Relaxed crystal structures

LiLaGe (P63mc), relaxed in r2SCAN:
{"group": "P6_3mc", "cell": {"a": 4.555, "c": 7.882}, "sites": [["La", "2a", 0, 0, 0], ["Ge", "2b", "1/3", "2/3", 0.2723], ["Li", "2b", "1/3", "2/3", 0.7378]]}

LiLaGe (F-43m), no spin, relaxed in r2SCAN:
{"group": "F-43m", "cell": {"a": 6.55}, "sites": [["Ge", "4a", 0, 0, 0], ["La", "4b", 0.5, 0.5, 0.5], ["Li", "4c", 0.25, 0.25, 0.25]]}

LiLaGe (P-62m), no spin, relaxed in r2SCAN:
{"group": "P-62m", "cell": {"a": 7.477, "c": 4.445}, "sites": [["Li", "3f", 0.2314, 0, 0], ["La", "3g", 0.5835, 0, 0.5], ["Ge", "1b", 0, 0, 0.5], ["Ge", "2c", "1/3", "2/3", 0]]}

La2Be2GeSi (P63mc), relaxed in r2SCAN:
{"group": "P6_3mc", "cell": {"a": 4.023, "c": 17.705}, "sites": [["La", "2a", 0, 0, 0], ["La", "2a", 0, 0, 0.252], ["Ge", "2b", "1/3", "2/3", 0.126], ["Si", "2b", "1/3", "2/3", 0.3764], ["Be", "2b", "1/3", "2/3", 0.6254], ["Be", "2b", "1/3", "2/3", 0.8766]]}

La2Be2GeSi (P63mc), relaxed in PBEsol:
{"group": "P6_3mc", "cell": {"a": 3.982, "c": 17.435}, "sites": [["La", "2a", 0, 0, 0], ["La", "2a", 0, 0, 0.252], ["Ge", "2b", "1/3", "2/3", 0.1265], ["Si", "2b", "1/3", "2/3", 0.3758], ["Be", "2b", "1/3", "2/3", 0.6248], ["Be", "2b", "1/3", "2/3", 0.8768]]}

La2BeAlGeSi (P63mc), relaxed in r2SCAN:
{"group": "P6_3mc", "cell": {"a": 4.153, "c": 17.845}, "sites": [["La", "2a", 0, 0, 0], ["La", "2a", 0, 0, 0.244], ["Ge", "2b", "1/3", "2/3", 0.1208], ["Si", "2b", "1/3", "2/3", 0.3793], ["Be", "2b", "1/3", "2/3", 0.6243], ["Al", "2b", "1/3", "2/3", 0.8647]]}

La2Be2GaGe (P63mc), relaxed in r2SCAN:
{"group": "P6_3mc", "cell": {"a": 4.088, "c": 17.751}, "sites": [["La", "2a", 0, 0, 0], ["La", "2a", 0, 0, 0.2511], ["Ge", "2b", "1/3", "2/3", 0.1253], ["Ga", "2b", "1/3", "2/3", 0.3763], ["Be", "2b", "1/3", "2/3", 0.6256], ["Be", "2b", "1/3", "2/3", 0.8753]]}

La2BeGeSiB (P63mc), relaxed in PBEsol:
{"group": "P6_3mc", "cell": {"a": 3.805, "c": 17.7}, "sites": [["La", "2a", 0, 0, 0], ["La", "2a", 0, 0, 0.2562], ["Ge", "2b", "1/3", "2/3", 0.1284], ["Si", "2b", "1/3", "2/3", 0.3786], ["Be", "2b", "1/3", "2/3", 0.6271], ["B", "2b", "1/3", "2/3", 0.8764]]}

La2Be2GeAs (P63mc), relaxed in r2SCAN:
{"group": "P6_3mc", "cell": {"a": 3.984, "c": 17.906}, "sites": [["La", "2a", 0, 0, 0], ["La", "2a", 0, 0, 0.2465], ["Ge", "2b", "1/3", "2/3", 0.1216], ["As", "2b", "1/3", "2/3", 0.3744], ["Be", "2b", "1/3", "2/3", 0.6249], ["Be", "2b", "1/3", "2/3", 0.87]]}

La8Be7AlGe4Si4 (P63mc), relaxed in r2SCAN:
{"group": "P6_3mc", "cell": {"a": 8.097, "c": 17.815}, "sites": [["La", "2a", 0, 0, 0], ["La", "6c", 0.4992, 0.5008, -0.0016], ["La", "2a", 0, 0, 0.2474], ["La", "6c", 0.5024, 0.4976, 0.2482], ["Ge", "6c", 0.1671, 0.8329, 0.1236], ["Ge", "2b", "1/3", "2/3", 0.6213], ["Be", "6c", 0.1667, 0.8333, 0.6225], ["Be", "2b", "1/3", "2/3", 0.1262], ["Si", "6c", 0.1584, 0.8416, 0.3745], ["Si", "2b", "1/3", "2/3", 0.8746], ["Be", "6c", 0.1674, 0.8326, 0.8747], ["Al", "2b", "1/3", "2/3", 0.3702]]}

La2Be2GeSi (Imm2), relaxed in r2SCAN:
{"group": "Imm2", "cell": {"a": 4.191, "b": 4.207, "c": 14.046}, "sites": [["La", "2a", 0, 0, 0], ["La", "2b", 0, 0.5, 0.2515], ["Be", "2a", 0, 0, 0.4162], ["Ge", "2a", 0, 0, 0.5837], ["Be", "2b", 0, 0.5, 0.6693], ["Si", "2b", 0, 0.5, 0.8338]]}

La2Be2GeSi (P-6m2), relaxed in r2SCAN:
{"group": "P-6m2", "cell": {"a": 4.025, "c": 8.874}, "sites": [["La", "2g", 0, 0, 0.2519], ["Ge", "1c", "1/3", "2/3", 0], ["Be", "1e", "2/3", "1/3", 0], ["Be", "1d", "1/3", "2/3", 0.5], ["Si", "1f", "2/3", "1/3", 0.5]]}
